Relaxed structures from a DFT study of interstitial H in amorphous In-Ga-Zn oxide (In:Ga:Zn = 2:1:1)

They can include metastable forms and reference structures, such as a clean host or a free molecule. Learned potentials proposed many of the starting structures, and made any amorphous part.

A periodic cell (Ga18HIn36O99Zn18, charge -1), relaxed in r2SCAN:
172
Lattice="13.0015 0 0 0 13.0015 0 0 0 13.0015" pbc="T T T"
O 0.579 0.289 0.024
O 3.349 1.765 0.001
Zn 7.18 2.899 0.093
O 12.086 6.326 0.082
In 2.827 3.689 0.207
O 0.765 4.147 0.27
Ga 2.256 12.281 0.393
In 9.549 12.664 0.431
O 6.675 1.035 0.505
O 7.743 6.299 0.523
In 1.118 6.37 0.575
O 3.795 10.82 0.621
O 11.246 11.41 0.56
In 3.731 8.728 0.727
O 9.555 8.745 0.685
O 5.663 4.059 0.823
Ga 7.794 8.146 0.786
Ga 9.168 5.209 0.934
O 3.166 5.616 0.955
O 5.346 7.502 1.041
Zn 4.783 1.256 1.114
O 1.817 8.245 1.235
O 11.387 3.578 1.331
Ga 10 2.428 1.47
O 1.057 11.196 1.49
O 8.466 3.581 1.621
O 12.064 8.657 1.739
O 3.201 0.046 1.828
In 12.505 12.678 1.815
Ga 0.726 9.461 2.004
O 10.557 0.757 2.11
O 8.901 11.496 2.064
In 10.417 9.977 2.152
O 2.418 3.303 2.316
In 0.203 3.556 2.375
O 9.993 5.977 2.381
Zn 6.968 0.778 2.547
O 7.277 8.832 2.456
O 0.978 5.689 2.682
In 4.115 11.372 2.727
O 0.35 1.361 2.82
O 5.482 2.063 2.804
Ga 2.887 5.074 2.796
Zn 7.244 10.733 2.759
O 6.01 12.112 2.769
Zn 2.383 1.445 2.88
In 6.183 4.046 2.877
Zn 11.281 7.293 2.926
In 5.58 7.647 3.146
O 4.107 9.19 3.054
O 4.65 5.636 3.42
O 11.523 11.376 3.443
O 7.374 5.559 3.706
O 8.309 1.18 3.871
Ga 9.183 5.277 3.864
O 10.036 8.665 3.854
O 0.823 9.393 3.857
In 9.664 12.517 3.86
O 10.035 3.695 4.249
O 3.175 1.179 4.559
O 8.154 11.125 4.634
O 3.334 11.384 4.65
Zn 5.018 1.65 4.694
O 12.934 3.418 4.659
O 2.453 4.74 4.666
In 0.979 6.421 4.676
O 11.914 6.562 4.704
Zn 8.298 9.153 4.675
In 12.685 1.18 4.846
Ga 12.763 10.644 4.763
In 2.761 9.435 4.918
O 0.636 12.258 4.928
O 5.887 3.498 5.043
O 6.566 8.02 5.042
Ga 9.342 2.177 5.07
O 10.685 0.871 5.18
O 2.688 7.4 5.175
Zn 11.5 4.578 5.294
In 4.38 4.907 5.486
O 9.374 6.153 5.538
Ga 2.412 12.794 5.497
Zn 7.355 6.325 5.578
In 10.651 7.991 5.869
Zn 7.035 12.11 5.905
O 5.577 0.33 5.963
O 11.766 9.808 6.076
O 1.224 1.387 6.229
In 1.498 3.516 6.228
H 8.197 0.177 6.54
Zn 6.954 3.369 6.647
O 8.806 8.806 6.595
O 1.467 10 6.595
O 8.804 2.742 6.718
O 3.575 3.366 6.704
O 1.052 5.836 6.756
O 3.962 9.127 6.783
In 5.972 8.775 6.905
O 4.789 6.251 7.014
O 11.369 4.532 7.237
O 7.355 5.28 7.211
In 2.873 7.105 7.279
O 6.757 10.665 7.332
O 2.933 12.567 7.388
In 9.411 5.326 7.668
In 4.943 0.671 7.865
O 10.734 7.062 7.912
In 12.862 10.297 7.896
In 8.992 10.308 7.981
In 2.954 10.514 8.042
O 6.458 2.251 8.149
O 12.673 12.452 8.109
In 8.375 1.047 8.197
O 0.545 2.92 8.186
In 1.299 0.839 8.261
In 12.69 5.978 8.297
Ga 3.762 3.605 8.494
O 9.489 12.214 8.461
O 2.52 4.947 8.773
In 6.115 6.012 8.848
O 6.071 8.069 8.843
O 10.973 9.969 8.833
O 3.437 1.781 8.886
In 11.542 3.207 8.934
O 10.505 1.455 9.031
O 12.928 7.883 9.144
Ga 11.135 12.693 9.077
O 6.396 12.752 9.098
O 2.931 7.707 9.246
Ga 6.286 10.933 9.224
O 9.653 4.141 9.42
O 5.252 4.212 9.368
Ga 11.111 8.23 9.381
O 1.374 10.374 9.416
O 4.496 10.475 9.486
O 7.836 9.969 9.743
O 8.011 6.278 9.8
Zn 1.253 3.639 9.92
Ga 6.454 2.863 10.008
O 12.594 4.761 10.052
Zn 4.614 8.433 10.109
O 8.038 1.685 10.242
O 1.233 1.407 10.344
Zn 8.085 8.083 10.476
In 3.097 5.855 10.554
In 1.393 8.649 10.6
Ga 8.717 4.913 10.803
O 10.098 7.897 10.83
O 11.714 12.63 10.875
In 3.313 1.407 10.998
O 5.388 1.711 10.981
Zn 9.829 1.88 10.98
O 5.032 6.506 10.985
O 2.817 3.77 11.105
O 11.743 2.472 11.305
In 6.827 0.258 11.403
O 7.194 4.009 11.404
Ga 12.864 0.99 11.494
O 5.915 11.352 11.469
O 1.653 6.83 11.606
O 3.503 9.147 11.606
Ga 4.14 10.922 11.599
O 2.955 12.34 11.626
O 12.712 9.317 11.769
Zn 7.683 10.423 11.768
O 8.535 12.075 11.792
Zn 12.135 11.066 11.853
O 7.182 8.668 12.137
In 11.936 4.386 12.259
O 9.843 4.872 12.251
In 11.223 8.096 12.608
In 5.767 5.847 12.812
O 9.387 1.688 12.859

A periodic cell (Ga18HIn36O99Zn18, charge -1), relaxed in HSE06:
172
Lattice="13.0015 0 0 0 13.0015 0 0 0 13.0015" pbc="T T T"
O 0.575 0.3 0.021
Zn 7.165 2.925 0.101
O 12.108 6.333 0.06
In 2.783 3.675 0.198
O 0.753 4.163 0.269
Ga 2.25 12.287 0.397
In 9.565 12.637 0.424
O 6.674 1.06 0.494
O 7.717 6.306 0.558
In 1.126 6.371 0.577
O 3.777 10.826 0.632
O 11.257 11.405 0.559
O 9.593 8.717 0.707
In 3.702 8.754 0.712
Ga 7.833 8.147 0.808
O 5.698 4.1 0.854
Ga 9.145 5.206 0.937
O 3.169 5.583 0.944
Zn 4.785 1.261 1.12
O 5.284 7.531 1.072
O 1.817 8.241 1.246
O 11.41 3.561 1.323
Ga 10.026 2.41 1.429
O 1.039 11.199 1.463
O 8.502 3.556 1.586
O 12.076 8.655 1.748
O 3.196 0.052 1.825
In 12.504 12.685 1.808
Ga 0.73 9.468 2.004
O 10.563 0.745 2.096
O 8.928 11.478 2.057
In 10.442 9.973 2.157
O 2.406 3.301 2.309
In 0.208 3.559 2.374
O 9.992 5.954 2.383
Zn 6.961 0.78 2.546
O 7.264 8.833 2.452
O 0.993 5.686 2.68
Zn 7.258 10.744 2.748
In 4.108 11.381 2.733
O 5.999 12.105 2.713
O 0.339 1.369 2.814
O 5.486 2.072 2.815
Ga 2.891 5.068 2.785
Zn 2.372 1.442 2.889
In 6.156 4.055 2.905
Zn 11.263 7.291 2.928
O 4.094 9.21 3.094
In 5.558 7.693 3.156
O 4.647 5.66 3.429
O 11.529 11.379 3.436
O 7.392 5.505 3.729
O 0.844 9.442 3.845
In 9.674 12.511 3.842
O 8.322 1.157 3.86
Ga 9.198 5.259 3.874
O 10.04 8.67 3.853
O 10.037 3.685 4.279
O 3.155 1.182 4.573
O 8.145 11.134 4.61
O 3.33 11.393 4.645
Zn 4.999 1.65 4.705
O 12.945 3.434 4.651
O 2.464 4.744 4.655
In 0.977 6.375 4.683
O 11.926 6.566 4.707
Zn 8.313 9.174 4.705
In 12.688 1.198 4.835
Ga 12.784 10.669 4.76
In 2.743 9.449 4.934
O 0.633 12.293 4.908
Ga 9.346 2.151 5.062
O 5.862 3.505 5.062
O 6.564 8.021 5.056
O 10.699 0.862 5.152
O 2.6 7.429 5.248
Zn 11.501 4.571 5.309
In 4.371 4.907 5.487
O 9.389 6.16 5.536
Ga 2.403 12.788 5.501
Zn 7.375 6.327 5.57
In 10.676 8.003 5.859
Zn 7.022 12.092 5.912
O 5.577 0.334 5.974
O 11.801 9.801 6.06
O 1.197 1.409 6.235
In 1.492 3.518 6.235
H 8.222 0.125 6.551
O 8.867 8.833 6.595
O 1.462 10.128 6.566
O 8.782 2.678 6.705
O 3.551 3.397 6.716
Zn 6.963 3.37 6.652
O 1.039 5.767 6.761
O 3.921 9.133 6.794
In 5.909 8.751 6.899
O 4.786 6.253 6.995
O 11.353 4.525 7.247
O 7.378 5.288 7.218
In 2.864 7.053 7.308
O 6.749 10.616 7.309
O 2.926 12.592 7.396
In 9.423 5.359 7.675
In 4.941 0.681 7.866
O 10.751 7.063 7.903
In 12.861 10.339 7.871
In 9.001 10.299 8.003
In 2.944 10.538 8.037
O 6.455 2.243 8.148
O 12.677 12.471 8.12
In 8.359 1.017 8.189
O 0.535 2.924 8.201
In 1.295 0.861 8.255
In 12.681 5.955 8.292
Ga 3.769 3.616 8.502
O 9.5 12.201 8.473
O 2.545 4.97 8.787
O 6.034 8.043 8.822
O 10.996 9.956 8.808
O 3.446 1.797 8.887
In 11.534 3.212 8.945
In 6.135 6.006 8.851
O 10.507 1.46 9.028
O 6.383 12.73 9.062
Ga 11.139 12.707 9.079
O 12.937 7.832 9.153
Ga 6.275 10.919 9.179
O 2.921 7.691 9.251
O 5.274 4.215 9.353
O 9.659 4.166 9.41
Ga 11.139 8.228 9.371
O 1.365 10.336 9.386
O 4.492 10.472 9.47
O 7.812 9.954 9.732
O 8.004 6.282 9.826
Zn 1.249 3.649 9.917
Ga 6.46 2.841 9.998
O 12.587 4.762 10.048
Zn 4.595 8.429 10.103
O 8.035 1.642 10.222
O 1.246 1.389 10.338
Zn 8.123 8.077 10.519
In 3.103 5.854 10.575
In 1.381 8.631 10.582
Ga 8.716 4.902 10.802
O 10.127 7.92 10.823
O 5.387 1.683 10.95
O 11.727 12.634 10.869
In 3.316 1.406 10.992
Zn 9.831 1.845 10.963
O 5.022 6.491 11.026
O 2.804 3.776 11.104
O 11.758 2.484 11.295
In 6.827 0.259 11.416
O 7.223 3.958 11.379
Ga 12.869 0.998 11.486
O 5.89 11.376 11.476
O 1.686 6.85 11.627
O 3.503 9.167 11.604
Ga 4.128 10.934 11.597
O 2.95 12.348 11.634
O 12.713 9.314 11.751
Zn 7.629 10.427 11.75
O 8.508 12.065 11.821
Zn 12.152 11.071 11.86
O 7.212 8.662 12.167
In 11.925 4.391 12.267
O 9.839 4.903 12.254
In 11.243 8.094 12.602
O 9.442 1.638 12.837
In 5.719 5.893 12.876
O 3.374 1.785 12.986

A periodic cell (Ga18HIn36O99Zn18, charge -1), relaxed in r2SCAN:
172
Lattice="13.0015 0 0 0 13.0015 0 0 0 13.0015" pbc="T T T"
O 3.442 1.779 0.044
O 12.09 6.364 0.033
Zn 7.262 2.935 0.126
In 2.881 3.697 0.232
O 0.801 4.163 0.273
Ga 2.231 12.239 0.351
O 6.747 1.091 0.502
O 7.818 6.3 0.458
In 1.117 6.376 0.563
In 3.724 8.686 0.637
O 3.823 10.777 0.571
O 11.183 11.434 0.588
Ga 7.877 8.141 0.71
O 9.607 8.797 0.715
In 9.479 12.699 0.66
O 5.688 4.071 0.809
Ga 9.238 5.21 0.927
O 3.152 5.633 0.968
O 5.329 7.464 0.964
Zn 4.849 1.13 1.157
O 1.817 8.251 1.176
O 11.418 3.682 1.327
Ga 10.097 2.456 1.432
O 1.06 11.169 1.415
O 8.536 3.593 1.624
O 12.092 8.657 1.777
In 12.499 12.675 1.83
O 3.159 12.986 1.811
Ga 0.757 9.461 2.004
O 10.662 0.84 2.093
In 10.477 10.046 2.227
O 2.449 3.32 2.342
O 8.871 11.464 2.294
O 5.956 12.179 2.314
In 0.23 3.587 2.379
O 10.02 5.973 2.4
O 7.261 8.754 2.369
Zn 7.075 0.758 2.544
Zn 7.076 10.678 2.498
O 0.981 5.718 2.696
In 4.127 11.34 2.67
O 0.426 1.39 2.78
Zn 2.457 1.454 2.846
O 5.58 2.033 2.823
Ga 2.876 5.1 2.81
In 6.181 4.036 2.857
Zn 11.281 7.307 2.927
O 4.115 9.185 3.025
In 5.558 7.597 3.065
O 4.65 5.614 3.41
O 11.796 11.298 3.382
O 7.41 5.504 3.66
O 1.031 9.381 3.841
O 8.366 0.969 3.937
Ga 9.213 5.245 3.869
O 9.958 8.675 3.851
O 10.018 3.649 4.323
O 3.332 1.067 4.471
Zn 8.107 8.981 4.494
O 7.204 10.735 4.504
In 9.111 11.978 4.498
Zn 5.106 1.699 4.729
O 12.952 3.428 4.678
O 2.446 4.774 4.689
In 0.975 6.484 4.688
O 11.905 6.58 4.71
Ga 12.936 10.628 4.726
In 12.924 1.174 4.8
O 3.824 11.365 4.818
In 2.926 9.419 4.928
O 0.882 12.247 4.873
Ga 9.35 2.074 5.005
O 6.46 7.824 5.011
O 5.909 3.541 5.062
O 2.731 7.383 5.205
Zn 11.504 4.568 5.343
O 10.96 1.136 5.507
In 4.384 4.94 5.489
Zn 7.325 6.181 5.544
O 9.358 6.156 5.539
Ga 2.603 12.768 5.523
Zn 5.901 11.62 5.597
In 10.592 8.048 5.822
O 11.904 9.743 6.015
O 5.766 0.456 6.058
H 10.807 0.516 6.239
O 1.411 1.423 6.217
In 1.496 3.589 6.272
O 8.667 8.815 6.518
O 1.579 10.113 6.514
O 8.668 2.355 6.662
Zn 6.981 3.32 6.656
O 3.592 3.397 6.709
O 1.023 5.88 6.784
O 4.04 9.077 6.819
In 6.08 8.689 6.893
O 4.803 6.217 7.08
O 7.376 5.216 7.226
O 11.309 4.632 7.277
In 2.889 7.084 7.299
O 6.587 10.677 7.307
O 3.066 12.572 7.403
In 9.387 5.53 7.773
In 12.925 10.326 7.82
In 8.913 10.445 7.752
In 4.998 0.715 7.941
O 10.703 7.228 7.907
In 3.028 10.504 8.032
O 9.526 12.385 7.998
O 12.674 12.505 7.975
In 1.334 0.855 8.236
O 6.464 2.316 8.235
O 0.495 2.912 8.161
In 8.317 1.086 8.343
In 12.637 6.08 8.313
Ga 3.773 3.618 8.5
O 10.948 10.187 8.725
O 2.505 4.939 8.779
O 3.441 1.8 8.897
In 11.501 3.226 8.916
In 6.13 5.99 8.865
O 6.163 8.063 8.879
Ga 11.126 12.646 8.978
O 10.494 1.432 9.092
O 12.902 8.02 9.094
O 6.554 12.784 9.054
O 2.937 7.717 9.246
Ga 6.31 10.965 9.22
O 9.609 4.124 9.377
O 5.216 4.229 9.443
Ga 11.096 8.454 9.351
O 1.407 10.405 9.351
O 4.525 10.514 9.502
O 7.929 10.077 9.639
O 8.097 6.286 9.733
Zn 1.232 3.651 9.895
O 12.575 4.795 10.023
Ga 6.429 2.894 10.089
Zn 4.639 8.433 10.078
O 1.247 1.395 10.313
Zn 8.093 8.145 10.345
O 8.04 1.741 10.36
In 3.096 5.854 10.562
In 1.398 8.696 10.584
Ga 8.742 4.906 10.795
O 10.106 8.052 10.793
O 11.723 12.609 10.773
O 5.383 1.647 10.946
In 3.302 1.429 11.031
Zn 9.893 1.804 11.035
O 5.044 6.517 10.956
O 2.788 3.763 11.12
O 11.787 2.485 11.297
Ga 12.86 0.966 11.439
O 7.176 4.093 11.429
O 5.975 11.362 11.411
In 6.875 0.275 11.49
O 3.508 9.162 11.546
O 1.645 6.856 11.58
Ga 4.185 10.934 11.58
O 2.988 12.348 11.617
O 12.708 9.382 11.729
Zn 7.783 10.443 11.721
Zn 12.089 11.126 11.911
O 8.587 12.101 11.919
O 7.257 8.686 12.063
In 11.981 4.409 12.237
O 9.88 4.861 12.224
In 11.242 8.157 12.597
In 5.853 5.826 12.747
O 9.4 1.698 12.877
O 0.554 0.24 12.969

A periodic cell (Ga18HIn36O99Zn18, charge -1), relaxed in HSE06:
172
Lattice="13.0015 0 0 0 13.0015 0 0 0 13.0015" pbc="T T T"
O 3.453 1.789 0.027
O 12.118 6.37 0.013
Zn 7.257 2.957 0.138
In 2.832 3.677 0.221
O 0.789 4.174 0.266
Ga 2.232 12.256 0.35
O 6.733 1.114 0.502
O 7.799 6.312 0.477
In 1.128 6.377 0.569
In 3.698 8.705 0.613
O 3.837 10.775 0.579
O 11.194 11.429 0.577
Ga 7.912 8.149 0.726
O 9.645 8.77 0.732
In 9.502 12.682 0.663
O 5.732 4.111 0.84
Ga 9.216 5.214 0.929
O 3.156 5.593 0.954
O 5.27 7.484 0.996
Zn 4.843 1.142 1.165
O 1.826 8.243 1.203
O 11.438 3.667 1.319
Ga 10.114 2.447 1.397
O 1.051 11.167 1.355
O 8.569 3.581 1.602
O 12.105 8.658 1.782
In 12.505 12.68 1.814
O 3.163 12.982 1.812
Ga 0.76 9.476 1.995
O 10.683 0.837 2.058
In 10.497 10.049 2.232
O 2.44 3.313 2.333
O 8.897 11.455 2.289
O 5.951 12.175 2.311
In 0.235 3.588 2.37
O 10.021 5.955 2.399
O 7.251 8.755 2.359
Zn 7.102 10.689 2.503
Zn 7.058 0.765 2.552
O 0.999 5.704 2.691
In 4.133 11.338 2.674
O 0.416 1.401 2.775
O 5.569 2.049 2.832
Ga 2.888 5.088 2.797
Zn 2.443 1.443 2.852
In 6.158 4.047 2.885
Zn 11.261 7.314 2.925
In 5.549 7.644 3.076
O 4.113 9.202 3.076
O 11.836 11.293 3.341
O 4.651 5.642 3.42
O 7.426 5.461 3.683
O 9.968 8.681 3.848
O 1.065 9.457 3.817
O 8.382 0.974 3.908
Ga 9.226 5.23 3.873
O 10.015 3.643 4.349
O 3.29 1.083 4.495
Zn 8.125 9.013 4.545
O 7.198 10.742 4.494
In 9.106 11.978 4.529
Zn 5.073 1.702 4.732
O 12.971 3.457 4.668
O 2.467 4.775 4.679
In 0.969 6.415 4.693
O 11.917 6.583 4.709
Ga 12.953 10.662 4.71
In 12.935 1.213 4.79
O 3.804 11.373 4.81
In 2.897 9.43 4.943
O 0.863 12.296 4.866
Ga 9.353 2.055 4.999
O 6.467 7.832 5.028
O 5.883 3.546 5.077
O 2.627 7.414 5.277
Zn 11.5 4.556 5.354
O 10.992 1.185 5.519
In 4.381 4.944 5.492
Zn 7.358 6.195 5.54
O 9.38 6.153 5.535
Ga 2.592 12.752 5.526
Zn 5.908 11.615 5.609
In 10.628 8.056 5.811
O 11.944 9.739 5.989
O 5.726 0.45 6.054
H 10.819 0.457 6.131
O 1.381 1.456 6.235
In 1.498 3.592 6.283
O 8.752 8.829 6.51
O 1.572 10.234 6.49
O 8.633 2.296 6.646
Zn 6.985 3.321 6.66
O 3.575 3.434 6.728
O 1.01 5.8 6.789
O 3.976 9.083 6.829
In 5.98 8.651 6.893
O 4.8 6.237 7.058
O 7.394 5.223 7.229
O 11.301 4.608 7.285
In 2.865 7.035 7.329
O 6.576 10.61 7.28
O 3.047 12.597 7.412
In 9.4 5.529 7.768
In 8.933 10.419 7.769
In 12.915 10.371 7.788
In 4.984 0.73 7.934
O 10.724 7.199 7.896
In 3.006 10.53 8.032
O 12.671 12.522 7.997
O 9.51 12.351 8.092
In 1.326 0.878 8.235
O 6.458 2.31 8.234
O 0.496 2.923 8.189
In 8.292 1.05 8.33
In 12.63 6.038 8.309
Ga 3.778 3.633 8.516
O 10.97 10.131 8.691
O 2.533 4.97 8.799
O 3.449 1.818 8.901
In 11.501 3.228 8.933
In 6.147 5.982 8.868
O 6.122 8.035 8.859
Ga 11.127 12.686 8.987
O 6.533 12.761 8.979
O 10.49 1.451 9.083
O 12.915 7.94 9.114
Ga 6.299 10.953 9.172
O 2.927 7.701 9.252
Ga 11.127 8.417 9.337
O 1.383 10.359 9.318
O 9.622 4.148 9.379
O 5.24 4.233 9.432
O 4.519 10.51 9.479
O 7.904 10.054 9.625
O 8.088 6.288 9.749
Zn 1.234 3.664 9.901
O 12.572 4.79 10.03
Ga 6.436 2.873 10.082
Zn 4.62 8.431 10.07
O 1.261 1.371 10.313
O 8.032 1.689 10.338
Zn 8.135 8.135 10.386
In 3.106 5.857 10.588
In 1.383 8.672 10.565
Ga 8.74 4.902 10.797
O 10.136 8.052 10.788
O 11.729 12.62 10.774
O 5.386 1.618 10.922
In 3.31 1.423 11.024
Zn 9.888 1.782 11.023
O 5.039 6.503 10.995
O 2.786 3.767 11.116
O 11.792 2.492 11.296
Ga 12.867 0.976 11.44
O 7.201 4.048 11.409
O 5.961 11.388 11.388
In 6.878 0.281 11.523
O 3.507 9.183 11.538
O 1.689 6.88 11.611
Ga 4.186 10.943 11.579
O 2.993 12.352 11.625
O 12.706 9.373 11.708
Zn 7.742 10.453 11.691
Zn 12.093 11.121 11.902
O 8.559 12.095 11.957
O 7.284 8.687 12.085
In 11.968 4.414 12.244
O 9.876 4.893 12.229
In 11.261 8.152 12.592
In 5.818 5.867 12.804
O 9.415 1.666 12.863
O 0.565 0.274 12.975

A periodic cell (Ga18HIn36O99Zn18, charge -1), relaxed in r2SCAN:
172
Lattice="13.0015 0 0 0 13.0015 0 0 0 13.0015" pbc="T T T"
O 0.473 0.542 0.12
O 3.162 1.675 0.056
Zn 7.294 2.818 0.146
O 12.116 6.355 0.064
In 2.717 3.667 0.198
O 0.723 4.201 0.313
Ga 2.152 12.702 0.433
In 9.56 12.663 0.384
O 7.827 6.268 0.475
O 6.574 0.953 0.574
In 1.153 6.424 0.598
O 11.26 11.434 0.558
Ga 7.796 8.117 0.703
In 3.859 8.577 0.736
O 9.567 8.718 0.664
O 4.493 10.584 0.766
O 5.721 3.925 0.856
O 3.206 5.571 0.917
Ga 9.255 5.214 0.983
O 5.463 7.347 1.022
Zn 4.713 1.426 1.133
O 1.873 8.345 1.137
O 11.353 3.589 1.3
O 1.108 11.329 1.372
Ga 9.992 2.428 1.456
O 8.486 3.596 1.678
O 12.134 8.716 1.673
O 3.244 0.007 1.95
Ga 0.779 9.579 1.9
In 12.478 12.739 1.881
O 10.524 0.741 2.021
O 8.861 11.45 1.982
In 10.448 9.964 2.103
O 2.422 3.256 2.32
In 0.152 3.633 2.4
O 10.098 5.963 2.43
O 7.288 8.778 2.4
Zn 6.806 0.642 2.559
O 1.124 5.722 2.696
Zn 7.254 10.645 2.709
In 4.157 11.238 2.713
Ga 2.931 5.045 2.799
O 5.409 2.037 2.873
In 6.283 4.011 2.904
Zn 11.388 7.349 2.912
O 0.305 1.415 2.975
Zn 2.335 1.421 2.971
In 5.671 7.529 3.139
O 4.133 9.023 3.074
O 6.024 11.972 3.253
O 4.693 5.561 3.417
O 11.59 11.378 3.41
O 7.453 5.583 3.702
O 0.938 9.634 3.744
O 8.223 1.031 3.756
O 10.045 8.72 3.796
In 9.643 12.396 3.776
Ga 9.296 5.32 3.945
O 9.906 3.639 4.396
O 12.924 3.882 4.535
Zn 8.315 9.07 4.636
O 2.57 4.499 4.717
O 12.035 6.883 4.652
O 8.216 11.058 4.66
O 3.451 11.213 4.661
O 3.041 1.174 4.777
Zn 4.991 1.725 4.76
In 0.88 5.993 4.843
In 2.747 9.194 4.827
Ga 12.834 10.706 4.78
O 10.629 0.768 4.938
Ga 9.221 2.018 4.929
O 5.975 3.521 5.047
In 12.648 1.267 5.077
O 2.664 7.151 5.115
O 6.582 7.976 5.056
O 0.651 12.387 5.078
Zn 6.647 11.89 5.426
In 4.443 4.934 5.512
Ga 2.475 12.504 5.478
O 9.426 6.209 5.592
Zn 7.427 6.302 5.6
Zn 11.391 4.052 5.664
In 10.744 8.037 5.827
In 1.892 2.824 5.857
O 5.704 0.421 5.97
O 11.79 9.907 6.082
O 8.853 8.782 6.539
O 1.502 10.164 6.457
O 8.611 2.229 6.625
O 11.56 2.247 6.749
O 3.835 3.212 6.72
Zn 7.017 3.346 6.678
O 3.897 9 6.718
H 10.784 1.671 6.757
O 0.935 6.289 6.943
In 5.918 8.714 6.914
O 4.822 6.246 7.066
O 6.688 10.664 7.137
O 7.412 5.237 7.238
In 2.844 7.061 7.296
O 2.907 12.623 7.339
O 11.305 4.796 7.419
In 8.938 10.409 7.728
In 4.965 0.763 7.836
In 9.398 5.618 7.888
In 12.923 10.332 7.868
O 10.691 7.333 8.01
In 2.998 10.489 7.952
O 9.452 12.355 7.972
O 12.634 12.487 8.042
O 6.45 2.328 8.243
In 1.284 0.766 8.35
In 8.287 1.059 8.375
O 0.614 2.748 8.361
In 12.596 6.194 8.438
Ga 3.756 3.585 8.502
O 2.579 4.977 8.736
In 11.534 3.142 8.819
O 10.95 10.323 8.842
O 3.455 1.758 8.925
In 6.124 5.978 8.867
O 6.183 8.038 8.864
Ga 11.045 12.572 9.007
O 6.479 12.797 8.973
Ga 6.306 10.976 9.087
O 10.404 1.364 9.18
O 12.88 8.165 9.181
O 4.591 10.386 9.248
O 2.983 7.73 9.281
O 9.608 4.058 9.431
Ga 11.074 8.564 9.417
O 1.46 10.438 9.355
O 5.195 4.228 9.462
O 7.887 10.066 9.581
Zn 1.252 3.793 9.841
O 8.114 6.263 9.752
O 12.561 4.804 10.046
Ga 6.391 2.896 10.107
Zn 4.662 8.5 10.098
Zn 8.052 8.134 10.338
O 1.296 1.013 10.429
O 7.946 1.729 10.389
In 3.148 5.879 10.559
In 1.469 8.73 10.616
Ga 8.734 4.873 10.829
O 10.064 8.124 10.829
O 11.662 12.589 10.848
In 3.286 1.368 11.013
Zn 9.826 1.926 11.006
O 5.088 6.505 11
O 5.338 1.714 11.078
O 2.755 3.739 11.096
O 11.757 2.487 11.286
O 5.928 11.364 11.284
In 6.788 0.261 11.482
Ga 12.796 0.971 11.458
O 7.16 4.077 11.469
O 1.679 6.854 11.594
O 3.573 9.21 11.64
Zn 7.722 10.429 11.636
O 8.535 12.1 11.746
O 12.767 9.349 11.782
Ga 4.275 10.923 11.933
Zn 12.128 11.067 11.851
O 3.075 12.305 11.871
O 7.204 8.69 12.049
In 11.959 4.415 12.212
O 9.869 4.862 12.262
In 11.251 8.119 12.586
In 5.864 5.692 12.773
O 9.248 1.735 12.865
